Relaxed structures: Im-3m Mo(100) on Fm-3m MgO(100)

9 cells of Mo(100) on 10 of MgO(100), with [010] along [01-2]; the film is strained by −0.9% and −0.9% in the plane and +0.7% along its normal. The learned potential PET-MAD placed the film on the substrate, for up to three pairs of terminations. DFT then relaxed up to 6 Å on each side of the interface, with the rest of the substrate held and the rest of the film rigid, and the same atoms of each slab alone.

The interface (Mg90Mo72O90), relaxed in r2SCAN+rVV10:
252
Lattice="2.9591 8.8772 0 -8.8772 2.9591 0 0 0 43.2" pbc="T T F"
O -4.441 1.479 6.572
O -1.482 1.479 6.572
Mg -5.921 2.959 6.588
Mg -2.962 2.959 6.588
Mg -0.003 2.959 6.588
O -7.4 4.438 6.572
O -4.441 4.438 6.572
O -1.482 4.438 6.572
O 1.477 4.438 6.572
Mg -5.921 5.918 6.588
Mg -2.962 5.918 6.588
Mg -0.003 5.918 6.588
O -4.441 7.397 6.572
O -1.482 7.397 6.572
O 1.477 7.397 6.572
Mg -5.921 8.877 6.588
Mg -2.962 8.877 6.588
Mg -0.003 8.877 6.588
Mg 2.956 8.877 6.588
O -4.441 10.357 6.572
Mg -4.441 1.479 8.677
Mg -1.482 1.479 8.677
O -5.921 2.959 8.695
O -2.962 2.959 8.695
O -0.003 2.958 8.695
Mg -7.4 4.439 8.677
Mg -4.441 4.439 8.677
Mg -1.482 4.439 8.677
Mg 1.477 4.439 8.677
O -5.921 5.918 8.695
O -2.962 5.918 8.695
O -0.003 5.918 8.695
Mg -4.441 7.397 8.677
Mg -1.482 7.397 8.677
Mg 1.477 7.397 8.677
O -5.921 8.877 8.695
O -2.962 8.877 8.695
O -0.003 8.877 8.695
O 2.956 8.877 8.695
Mg -4.441 10.357 8.677
O -1.481 1.479 10.789
Mg -5.92 2.959 10.771
Mg -2.961 2.959 10.771
Mg -0.002 2.959 10.771
O -7.399 4.438 10.789
O -4.44 4.438 10.789
O -1.481 4.438 10.789
O 1.478 4.438 10.789
Mg -5.92 5.918 10.771
Mg -2.961 5.918 10.771
Mg -0.002 5.918 10.771
O -4.44 7.397 10.789
O -1.481 7.397 10.789
O 1.478 7.397 10.789
Mg -5.92 8.877 10.771
Mg -2.961 8.877 10.771
Mg -0.002 8.877 10.771
Mg 2.957 8.877 10.771
O -4.44 10.356 10.789
O -1.481 10.356 10.789
O 0 0 12.871
Mg -4.439 1.48 12.871
Mg -1.48 1.48 12.871
O -5.918 2.959 12.871
O -2.959 2.959 12.871
O 0 2.959 12.871
Mg -7.398 4.439 12.871
Mg -4.439 4.439 12.871
Mg -1.48 4.439 12.871
Mg 1.48 4.439 12.871
O -5.918 5.918 12.871
O -2.959 5.918 12.871
O 0 5.918 12.871
Mg -4.439 7.398 12.871
Mg -1.479 7.398 12.871
Mg 1.48 7.398 12.871
O -5.918 8.877 12.871
O -2.959 8.877 12.871
O 0 8.877 12.871
Mg -4.439 10.357 12.871
Mg 0 0 14.964
O -4.439 1.48 14.964
O -1.48 1.48 14.964
Mg -5.918 2.959 14.964
Mg -2.959 2.959 14.964
Mg 0 2.959 14.964
O -7.398 4.439 14.964
O -4.439 4.439 14.964
O -1.48 4.439 14.964
O 1.48 4.439 14.964
Mg -5.918 5.918 14.964
Mg -2.959 5.918 14.964
Mg 0 5.918 14.964
O -4.439 7.398 14.964
O -1.479 7.398 14.964
O 1.48 7.398 14.964
Mg -5.918 8.877 14.964
Mg -2.959 8.877 14.964
Mg 0 8.877 14.964
O -4.439 10.357 14.964
O 0 0 17.056
Mg -4.439 1.479 17.056
Mg -1.48 1.48 17.056
O -5.918 2.959 17.056
O -2.959 2.959 17.056
O 0 2.959 17.056
Mg -7.398 4.439 17.056
Mg -4.439 4.439 17.056
Mg -1.48 4.439 17.056
Mg 1.48 4.439 17.056
O -5.918 5.918 17.056
O -2.959 5.918 17.056
O 0 5.918 17.056
Mg -4.439 7.398 17.056
Mg -1.479 7.398 17.056
Mg 1.48 7.398 17.056
O -5.918 8.877 17.056
O -2.959 8.877 17.056
O 0 8.877 17.056
Mg -4.439 10.357 17.056
O -1.479 1.479 19.146
Mg -8.86 2.957 19.145
Mg -2.975 2.96 19.145
Mg 0.003 2.975 19.145
Mg -0.001 8.861 19.145
Mg -5.917 2.959 19.154
O -7.391 4.449 19.16
O -4.451 4.445 19.165
O -1.49 4.444 19.16
Mg -5.917 5.93 19.155
Mg -2.97 5.918 19.155
Mg 0.001 5.918 19.154
O -7.39 7.411 19.165
O -4.438 7.397 19.175
O -1.485 7.384 19.165
O 1.491 7.391 19.16
Mg -5.905 8.877 19.155
Mg -2.958 8.865 19.155
O -4.425 10.35 19.165
O -1.485 10.345 19.16
Mg -1.478 1.479 21.184
O -8.83 2.963 21.226
O -3.003 2.954 21.226
O -0.002 3.003 21.226
Mg -1.519 4.438 21.242
Mg -7.395 4.479 21.242
Mg 1.523 7.396 21.242
O 0.006 8.832 21.226
Mg -1.478 10.315 21.242
O -5.917 2.958 21.281
Mg -4.467 4.451 21.267
O -5.931 5.942 21.299
O -2.982 5.903 21.299
O 0.002 5.917 21.281
Mg -7.382 7.427 21.267
Mg -4.437 7.397 21.302
Mg -1.491 7.366 21.267
O -5.891 8.89 21.299
O -2.943 8.852 21.299
Mg -4.407 10.342 21.267
O -1.477 1.478 23.161
Mg -3.001 2.85 23.28
Mg -5.916 2.958 23.348
Mg -0.105 3.003 23.28
Mg -8.831 3.066 23.28
Mg 0.004 5.917 23.348
Mg 0.111 8.831 23.279
O -4.536 4.408 23.412
O -1.592 4.357 23.388
O 1.454 4.537 23.411
O -7.476 4.552 23.39
O -1.448 7.296 23.411
O -4.436 7.396 23.447
O 1.597 7.477 23.387
O -1.396 10.24 23.391
O -4.337 10.384 23.412
Mg -3.028 5.83 23.487
Mg -6.002 5.989 23.488
Mg -2.87 8.803 23.487
Mg -5.844 8.962 23.487
Mo -2.011 3.698 25.71
Mo -5.075 4.321 25.727
Mo -8.13 4.972 25.71
Mo 1.368 5.072 25.726
Mo -1.361 6.756 25.725
Mo 2.016 8.132 25.71
Mo -0.739 9.813 25.71
Mo -3.795 10.467 25.726
Mo -4.434 7.395 25.77
Mo -1.476 1.475 27.131
Mo -3.369 5.441 27.144
Mo -6.387 6.328 27.144
Mo -2.484 8.458 27.146
Mo -5.501 9.345 27.143
Mo -4.427 2.517 27.304
Mo -7.402 3.391 27.304
Mo -0.434 4.424 27.305
Mo 0.44 7.402 27.305
Mo 0.501 2.444 28.871
Mo -2.445 3.451 28.872
Mo -5.41 4.452 28.886
Mo 1.502 5.41 28.886
Mo -1.496 6.416 28.886
Mo -4.436 7.393 28.861
Mo 2.453 8.375 28.872
Mo -0.494 9.382 28.871
Mo -3.459 10.332 28.886
Mo -1.476 1.475 30.399
Mo -4.428 2.487 30.41
Mo -7.402 3.422 30.411
Mo -0.465 4.427 30.411
Mo -3.419 5.439 30.387
Mo -6.391 6.375 30.387
Mo 0.471 7.4 30.411
Mo -2.481 8.41 30.388
Mo -5.453 9.346 30.387
Mo 0.497 2.46 31.998
Mo -2.462 3.447 31.998
Mo -5.421 4.433 31.998
Mo 1.483 5.419 31.998
Mo -1.476 6.406 31.998
Mo -4.435 7.392 31.998
Mo 2.469 8.378 31.998
Mo -0.49 9.365 31.998
Mo -3.449 10.351 31.998
Mo -1.475 1.475 33.545
Mo -4.434 2.461 33.545
Mo -7.393 3.448 33.545
Mo -0.488 4.434 33.545
Mo -3.447 5.42 33.545
Mo -6.406 6.407 33.545
Mo 0.498 7.393 33.545
Mo -2.461 8.379 33.545
Mo -5.42 9.366 33.545
Mo 0.499 2.46 35.212
Mo -2.46 3.446 35.212
Mo -5.419 4.432 35.212
Mo 1.485 5.419 35.212
Mo -1.474 6.405 35.212
Mo -4.433 7.391 35.212
Mo 2.472 8.378 35.212
Mo -0.487 9.364 35.212
Mo -3.446 10.351 35.212
Mo -1.465 1.476 36.59
Mo -4.424 2.462 36.59
Mo -7.384 3.449 36.59
Mo -0.479 4.435 36.59
Mo -3.438 5.421 36.59
Mo -6.397 6.408 36.59
Mo 0.507 7.394 36.59
Mo -2.452 8.38 36.59
Mo -5.411 9.367 36.59

The strained slab of Im-3m Mo(100) alone (Mo72), relaxed in r2SCAN+rVV10:
72
Lattice="2.9591 8.8772 0 -8.8772 2.9591 0 0 0 24" pbc="T T F"
Mo 0.602 2.264 6.627
Mo -5.514 4.636 6.627
Mo -1.569 6.609 6.627
Mo -4.329 7.197 6.627
Mo 2.376 8.582 6.627
Mo -0.383 9.169 6.627
Mo -2.475 3.44 6.679
Mo 1.47 5.414 6.679
Mo -3.463 10.344 6.679
Mo -4.438 2.459 8.018
Mo -0.492 4.432 8.018
Mo -5.424 9.364 8.018
Mo -1.489 1.499 8.075
Mo -7.382 3.422 8.075
Mo -3.437 5.395 8.075
Mo -6.421 6.431 8.075
Mo 0.509 7.367 8.075
Mo -2.475 8.403 8.075
Mo 0.492 2.467 9.677
Mo -2.464 3.447 9.709
Mo -5.42 4.426 9.677
Mo 1.481 5.419 9.71
Mo -1.474 6.399 9.677
Mo -4.44 7.398 9.677
Mo 2.471 8.372 9.677
Mo -0.495 9.371 9.677
Mo -3.451 10.351 9.71
Mo -1.477 1.473 11.231
Mo -4.437 2.459 11.217
Mo -7.396 3.446 11.231
Mo -0.492 4.433 11.217
Mo -3.451 5.419 11.231
Mo -6.409 6.405 11.231
Mo 0.495 7.392 11.231
Mo -2.464 8.377 11.231
Mo -5.423 9.364 11.217
Mo 0.495 2.46 12.829
Mo -2.464 3.447 12.829
Mo -5.423 4.433 12.829
Mo 1.481 5.419 12.829
Mo -1.478 6.406 12.829
Mo -4.437 7.392 12.829
Mo 2.467 8.378 12.829
Mo -0.492 9.365 12.829
Mo -3.451 10.351 12.829
Mo -1.477 1.475 14.376
Mo -4.436 2.461 14.376
Mo -7.395 3.448 14.376
Mo -0.49 4.434 14.376
Mo -3.449 5.42 14.376
Mo -6.408 6.407 14.376
Mo 0.496 7.393 14.376
Mo -2.463 8.379 14.376
Mo -5.422 9.366 14.376
Mo 0.497 2.46 16.043
Mo -2.462 3.446 16.043
Mo -5.421 4.433 16.043
Mo 1.483 5.419 16.043
Mo -1.476 6.405 16.043
Mo -4.435 7.392 16.043
Mo 2.47 8.378 16.043
Mo -0.489 9.364 16.043
Mo -3.448 10.351 16.043
Mo -1.467 1.476 17.421
Mo -4.426 2.462 17.421
Mo -7.386 3.449 17.421
Mo -0.481 4.435 17.421
Mo -3.44 5.421 17.421
Mo -6.399 6.408 17.421
Mo 0.505 7.394 17.421
Mo -2.454 8.38 17.421
Mo -5.413 9.367 17.421
